Relaxed structures from a DFT study of an O vacancy near the interface of orthorhombic Hf0.5Zr0.5O2(100) on amorphous SiO2

They can include metastable forms and reference structures, such as a clean host or a free molecule. Learned potentials proposed many of the starting structures, and made any amorphous part.

A periodic cell (Hf50O347Si74Zr50, charge -1, net moment 1 μB), relaxed in HSE06:
521
Lattice="11.3553 11.343 0 -11.2586 11.343 0 0 0 25.8547" pbc="T T T"
O -1.613 7.973 0.011
O -1.559 19.323 0.032
O -0.103 10.25 0.052
O -0.041 21.585 0.069
O 2.884 5.992 0.164
O -6.341 7.648 0.249
O 4.957 7.642 0.242
O -4.511 12.407 0.191
O 6.801 12.394 0.158
O 2.944 17.342 0.157
O 0.351 6.776 0.316
O 7.272 8.841 0.255
O -4.029 8.852 0.267
O -1.941 13.227 0.28
O 9.368 13.208 0.265
O 0.411 18.128 0.324
O -8.841 10.924 0.396
O 2.453 10.917 0.376
O -6.353 15.476 0.41
O 4.969 15.485 0.399
Zr -2.191 4.113 0.954
Hf 1.097 4.969 0.964
Zr -8.842 13.176 0.967
Zr 2.461 13.172 0.967
Zr -2.138 15.468 0.961
Hf 1.156 16.32 0.969
Hf -7.739 9.295 1.082
Hf 3.561 9.291 1.066
Zr -0.012 8.587 1.204
Zr 0.04 19.928 1.228
Zr 4.651 5.835 1.308
Zr -4.47 10.69 1.304
Zr 6.838 10.686 1.285
Zr 4.7 17.178 1.312
Hf -3.077 7.393 1.407
Hf -0.796 11.945 1.445
Hf 10.511 11.941 1.448
Hf -5.343 14.126 1.375
Hf 5.969 14.122 1.354
Hf -3.029 18.739 1.412
O -0.398 3.703 1.847
O 8.794 10.744 1.753
O -2.514 10.752 1.759
O -7.016 12.962 1.798
O 4.294 12.965 1.784
O -0.343 15.057 1.848
O -4.714 6.209 1.877
O 1.858 8.456 1.886
O -4.664 17.545 1.873
O 1.915 19.804 1.897
O 2.015 3.407 2.44
O -5.99 10.092 2.423
O 5.318 10.091 2.405
O -3.567 14.67 2.436
O 2.064 14.748 2.446
O 7.733 14.67 2.425
O 0.93 1.092 2.476
O 0.978 12.435 2.462
O -2.421 5.609 2.589
O -1.402 7.93 2.562
O -2.369 16.956 2.593
O -1.357 19.275 2.577
O 3.2 5.586 2.657
O -7.151 7.918 2.677
O 4.15 7.921 2.666
O -0.278 10.229 2.694
O 6.525 12.368 2.738
O 3.237 16.931 2.654
O -0.231 21.576 2.707
O -4.784 12.368 2.758
O 0.702 6.149 2.932
O 0.75 17.506 2.938
O -3.82 8.7 2.962
O 7.485 8.698 2.958
O 3.015 10.752 3.026
O -5.964 15.397 3.001
O 5.336 15.403 2.989
O -1.518 1.63 3.105
O -8.293 10.749 3.051
O -1.465 12.977 3.105
Zr 0.255 2.85 3.626
Zr 2.419 7.327 3.623
Zr -6.667 11.856 3.635
Zr 4.643 11.857 3.619
Zr 0.303 14.195 3.626
Zr 2.47 18.677 3.634
Zr -4.251 5.123 3.658
Zr -2.039 9.696 3.735
Zr 9.266 9.698 3.741
Zr -4.197 16.464 3.661
Hf 3.43 4.083 4.022
Hf -1.004 6.3 4.022
Hf -5.654 8.599 3.982
Hf 5.65 8.597 3.968
Hf -10.053 10.889 4.006
Hf 1.258 10.882 3.989
Hf -3.306 13.158 4.032
Hf 7.996 13.158 4.026
Hf 3.475 15.428 4.023
Hf -0.953 17.65 4.032
O -0.965 4.247 4.52
O -5.47 6.543 4.477
O 5.839 6.541 4.471
O 1.264 8.8 4.505
O -3.193 11.109 4.538
O 8.1 11.109 4.527
O -7.746 13.341 4.475
O 3.56 13.343 4.461
O -0.907 15.595 4.526
O 1.306 20.147 4.512
O 5.067 10.348 5.024
O -6.24 10.354 5.044
O 0.562 12.629 5.028
O 0.511 1.294 5.054
O 2.761 5.821 5.114
O -1.733 8.096 5.055
O -3.953 14.909 5.06
O 7.346 14.907 5.053
O 2.805 17.168 5.122
O -1.682 19.446 5.066
O 1.681 3.559 5.213
O -2.831 5.828 5.223
O 1.732 14.902 5.234
O -2.778 17.175 5.227
O -7.35 8.09 5.28
O 3.958 8.081 5.268
O -0.581 10.378 5.278
O -5.051 12.64 5.346
O 6.239 12.643 5.33
O -0.538 21.729 5.287
O 0.195 6.542 5.705
O -4.33 8.834 5.67
O 6.974 8.832 5.662
O -8.836 11.103 5.733
O 2.484 11.1 5.709
O -6.563 15.614 5.706
O 4.739 15.62 5.705
O 0.241 17.888 5.72
O -2.073 13.379 5.753
O 9.22 13.373 5.753
Zr -2.199 4.085 6.306
Zr 4.58 6.348 6.287
Zr 0.079 8.63 6.28
Zr -4.451 10.894 6.304
Zr 6.851 10.896 6.291
Zr 2.35 13.149 6.287
Zr -8.951 13.161 6.299
Zr -2.147 15.434 6.308
Zr 4.619 17.699 6.296
Zr 0.129 19.989 6.29
Hf -3.182 7.432 6.601
Hf -7.664 9.696 6.637
Hf 3.643 9.68 6.617
Hf -0.893 11.979 6.621
Hf 10.414 11.988 6.639
Hf -3.134 18.785 6.602
Hf 1.366 5.14 6.651
Hf -5.397 14.229 6.67
Hf 5.898 14.231 6.66
Hf 1.412 16.493 6.669
O -4.888 6.261 7.114
O 1.919 8.573 7.137
O -4.828 17.601 7.108
O 1.974 19.909 7.133
O -0.362 3.996 7.159
O -2.627 10.85 7.187
O 8.677 10.847 7.174
O -7.119 13.096 7.185
O 4.173 13.107 7.182
O -0.313 15.347 7.177
O 0.831 1.159 7.646
O -1.41 7.96 7.641
O 5.398 10.242 7.642
O 0.875 12.488 7.596
O -1.361 19.323 7.648
O 3.146 5.673 7.677
O -5.905 10.253 7.665
O -3.624 14.791 7.714
O 7.662 14.793 7.711
O 3.191 17.024 7.696
O -2.543 5.704 7.84
O -0.272 10.225 7.834
O -2.479 17.054 7.848
O -0.213 21.589 7.849
O 2.003 3.406 7.884
O -7.041 8.002 7.884
O 4.264 7.988 7.872
O 2.03 14.757 7.941
O -4.739 12.52 7.986
O 6.552 12.511 7.958
O 0.761 6.271 8.332
O -3.788 8.588 8.321
O 7.521 8.588 8.321
O 0.806 17.644 8.342
O -1.548 1.758 8.413
O -8.25 10.837 8.395
O 3.06 10.837 8.361
O -1.481 13.126 8.412
O -6.001 15.329 8.403
O 5.282 15.324 8.41
Zr -4.374 5.242 8.919
Zr 2.506 7.42 8.897
Zr -2.08 9.732 8.893
Zr 9.234 9.762 8.894
Zr -4.313 16.58 8.915
Zr 2.544 18.808 8.896
Zr 0.193 2.895 8.951
Zr -6.524 12.006 8.978
Zr 4.778 11.997 8.951
Zr 0.228 14.239 8.956
Hf -1.086 6.396 9.196
Hf 1.222 10.819 9.161
Hf -10.094 10.889 9.222
Hf -1.046 17.793 9.193
Hf 3.424 4.054 9.333
Hf -5.606 8.728 9.303
Hf 5.704 8.704 9.285
Hf 7.96 13.292 9.331
Hf -3.321 13.282 9.353
Hf 3.47 15.409 9.356
O -5.608 6.635 9.692
O 5.708 6.619 9.68
O 1.225 8.767 9.664
O 1.27 20.155 9.664
O -1.05 4.337 9.781
O -0.914 15.735 9.836
O -2.983 11.294 9.969
O 8.266 11.286 9.963
O -7.73 13.345 9.969
O 3.573 13.331 9.981
O 0.674 12.561 10.108
O 0.581 1.27 10.215
O 2.762 5.826 10.243
O -1.696 8.14 10.226
O 5.148 10.472 10.222
O -1.655 19.529 10.235
O -6.132 10.495 10.258
O 2.774 17.202 10.259
O -2.903 5.982 10.402
O -0.583 10.36 10.37
O -3.929 15.072 10.398
O 7.313 15.078 10.401
O -2.831 17.344 10.407
O -0.555 21.748 10.382
O 1.576 3.579 10.488
O -7.41 8.243 10.566
O 3.892 8.2 10.558
O -5.048 12.816 10.625
O 6.206 12.816 10.6
O 1.654 14.902 10.629
O -4.266 8.977 10.936
O 6.994 8.963 10.942
O 0.018 6.496 11.026
O -6.582 15.648 11.044
O 4.691 15.681 11.05
O 0.078 17.954 11.019
O 2.298 10.872 11.115
O -2.076 13.576 11.13
O 9.109 13.561 11.095
O -9.076 10.893 11.159
Zr 0.12 8.624 11.444
Zr -2.272 4.282 11.49
Zr 4.451 6.397 11.455
Zr 2.226 12.909 11.509
Zr -2.206 15.649 11.494
Zr 4.494 17.798 11.461
Zr 0.195 20.064 11.456
Zr -9.071 13.019 11.575
Zr -4.549 10.985 11.682
Zr 6.68 10.982 11.653
Hf -1.254 11.765 11.655
Hf 9.907 11.773 11.686
Hf -3.076 7.564 11.836
Hf -3.017 18.946 11.842
Hf 1.218 5.139 11.929
Hf 1.269 16.63 11.851
Hf -5.315 14.414 12.119
Hf 5.945 14.426 12.093
O -4.928 6.401 12.158
O 6.393 6.395 12.152
O 1.797 8.281 12.311
Hf 3.345 9.495 12.315
O 1.873 19.673 12.323
O -0.459 3.859 12.432
Hf -7.967 9.614 12.355
O -0.395 15.354 12.526
O 8.377 11.049 12.595
O -2.83 11.143 12.585
O 0.329 12.849 12.606
O 2.971 5.893 12.815
O 3.025 17.21 12.825
O -1.423 8.202 12.884
O -0.335 10.346 12.938
O -1.365 19.654 12.872
O 2.151 3.329 12.986
O -2.518 5.813 12.99
O -7.75 12.275 12.954
O 3.492 12.392 12.987
O -2.448 17.207 12.989
O -0.294 21.829 12.989
Si -0.138 2.356 13.087
O -6.086 10.394 13.111
O 5.134 10.433 13.073
O -5.134 12.618 13.121
O 6.106 12.643 13.11
O -6.687 7.755 13.209
O 4.629 7.76 13.183
O -3.737 15.189 13.208
O 7.491 15.178 13.223
O 1.936 14.657 13.284
Si 0.331 14.232 13.417
O -4.007 8.296 13.531
O 7.294 8.305 13.535
Si -5.196 7.257 13.579
Si 6.116 7.253 13.565
O -6.586 14.786 13.612
O 4.581 14.813 13.571
O 0.772 5.819 13.793
Si -6.419 11.862 13.79
Si 4.819 11.889 13.775
O 0.83 17.231 13.769
Si -0.97 9.304 14.012
Si -0.928 20.74 14.027
Si -3.487 5.171 14.145
Si -3.41 16.537 14.134
Si 3.193 3.511 14.249
O -8.584 9.907 14.24
O 2.721 9.855 14.191
Si 2.251 6.11 14.324
Si 2.302 17.516 14.319
Si 3.215 14.901 14.382
O -4.807 6.041 14.618
O -4.743 17.384 14.609
O 0.026 2.546 14.678
O 0.299 8.746 14.823
O 0.342 20.154 14.819
O -0.225 14.024 14.87
O 2.919 4.865 15.103
O -2.098 9.62 15.129
O 9.189 9.654 15.146
O 2.499 7.427 15.206
Si 1.873 8.924 15.18
O 2.937 16.283 15.163
O 2.538 18.822 15.212
Si 1.907 20.32 15.218
O -6.444 12.046 15.412
O 4.806 12.042 15.402
O -8.356 13.699 15.367
O -2.615 4.995 15.492
O 2.935 13.757 15.496
O -2.538 16.351 15.479
O -10.894 11.615 16.005
O 0.404 11.648 15.999
Si -0.136 1.801 16.077
Si -0.208 13.119 16.205
Si -7.156 13.219 16.32
O -1.718 1.734 16.445
Si 4.171 13.204 16.368
O -1.75 18.722 16.443
O -1.795 7.364 16.452
O -6.206 14.532 16.534
Si -2.081 8.955 16.619
O -1.76 12.933 16.611
O 5.163 14.489 16.555
Si -2.066 20.307 16.625
Si -1.882 5.776 16.72
O 1.79 9.55 16.695
Si -1.851 17.138 16.727
O 1.798 20.892 16.756
O -0.471 5.045 17.021
Si 0.56 10.493 17.149
O -0.458 16.385 17.08
O 0.629 2.685 17.201
Si 0.559 21.847 17.187
O 0.575 13.992 17.316
O -3.775 14.429 17.338
O 7.761 9.146 17.419
O -3.503 9.162 17.422
O -0.845 9.687 17.392
O 7.592 14.373 17.372
O -0.844 21.033 17.419
O -7.611 12.786 17.83
Si 8.868 13.509 17.789
Si -5.238 14.94 17.753
Si 6.137 14.892 17.779
O 3.733 12.765 17.873
Si -2.572 13.525 17.87
Si -0.141 3.825 18.048
O -2.637 5.56 18.12
Si -0.186 15.169 18.128
O -2.648 16.94 18.101
O -5.179 16.513 18.164
O 6.188 16.468 18.172
O 0.888 11.312 18.511
O -10.557 11.375 18.538
O 8.38 12.205 18.593
O -1.466 3.085 18.653
O -3.179 12.298 18.71
O -1.537 14.457 18.707
Si -4.2 8.913 18.889
Si 7.055 8.924 18.889
Si -3.933 5.8 19.015
O -5.723 14.096 19.041
Si -3.935 17.17 19.008
O 5.641 14.057 19.07
O 5.44 9.04 19.183
O -5.811 9.054 19.183
O 0.731 4.34 19.283
O -3.965 7.376 19.28
O 7.31 7.397 19.311
Si -7.042 13.205 19.307
Si 4.311 13.185 19.345
O 0.702 15.66 19.357
O 1.283 6.902 19.687
O 1.357 18.213 19.693
O -3.484 9.952 19.901
O 7.737 9.998 19.883
Si 0.333 10.945 19.982
Si -2.792 11.403 19.991
Si 8.534 11.395 19.974
O 0.686 20.695 20.012
Si 0.356 22.256 20.021
O 0.553 9.368 20.091
O -1.217 11.26 20.087
O -6.613 11.877 20.101
O 4.728 11.852 20.128
O 10.06 11.097 20.296
O -3.816 5.076 20.449
Si 1.188 5.429 20.352
O -8.179 8.679 20.424
O 3.078 8.715 20.434
O -7.982 14.013 20.372
O 3.374 14.004 20.398
O -3.8 16.417 20.424
Si 1.214 16.759 20.388
Si 1.543 8.226 20.583
Si -6.578 8.793 20.609
Si 4.684 8.78 20.615
Si 1.636 19.551 20.562
O 2.657 5.107 20.913
O 2.675 16.413 20.944
O -10.248 11.737 21.167
O 1.053 11.77 21.151
O 8.003 12.318 21.168
O -6.171 15.665 21.244
O 5.137 15.728 21.227
O -3.245 12.198 21.297
Si 3.564 3.895 21.428
O 5.192 7.436 21.365
O -6.055 7.463 21.37
Si 3.634 15.241 21.446
O 0.21 5.497 21.65
O 5.065 9.926 21.698
O -6.223 9.961 21.676
Si -6.58 11.524 21.684
Si 4.736 11.494 21.71
Si -4.666 15.952 21.7
Si 6.642 15.976 21.714
O 0.238 16.871 21.679
O 1.055 7.923 22.099
O 1.115 19.292 22.079
O -3.994 14.6 22.249
O 7.26 14.613 22.29
O -7.985 11.762 22.389
O 3.321 11.755 22.386
Si -4.011 13.005 22.427
Si 7.29 13.014 22.405
O -5.517 12.434 22.488
O 5.809 12.386 22.52
Si -9.557 11.968 22.591
Si 1.749 11.986 22.577
Si 0.461 6.593 22.828
O -4.749 17.105 22.837
Si 0.514 17.979 22.837
O -4.784 5.781 22.856
Si -5.812 7.034 22.913
Si 5.473 7.009 22.905
O 3.331 3.652 23.018
O 3.431 14.991 23.039
O 1.379 2.097 23.178
O 1.45 13.463 23.166
O -0.896 6.732 23.686
O 4.105 6.661 23.669
O -10.053 10.892 23.705
O 1.234 10.913 23.686
O 4.163 18.035 23.66
O -0.837 18.122 23.702
O -5.117 8.232 23.772
O 6.177 8.207 23.761
O -3.199 12.736 23.803
O 8.137 12.728 23.762
O 1.63 6.205 23.856
O 1.689 17.583 23.854
Si 2.49 2.835 24.143
Si 2.56 14.183 24.148
Si 2.838 6.93 24.674
Si 2.901 18.294 24.676
O -7.954 13.079 24.982
O 3.355 13.071 24.986
O 2.682 8.458 25.168
O 2.744 19.818 25.18
Si -1.106 6.431 25.282
Si -5.413 8.681 25.278
Si 5.888 8.668 25.264
Si -10.15 11.081 25.291
Si 1.144 11.09 25.274
Si -3.329 13.245 25.303
Si 7.99 13.23 25.271
Si -1.049 17.788 25.292
O 1.86 3.57 25.499
O -0.619 4.791 25.544
O 1.923 14.918 25.503
O -0.561 16.147 25.547
O 5.218 10.092 25.645
O 7.507 14.731 25.639
O -6.083 10.103 25.664
O -3.81 14.747 25.661
O 0.599 1.203 25.804
O -2.655 5.888 25.835
O 0.641 12.554 25.794
O -2.6 17.239 25.834
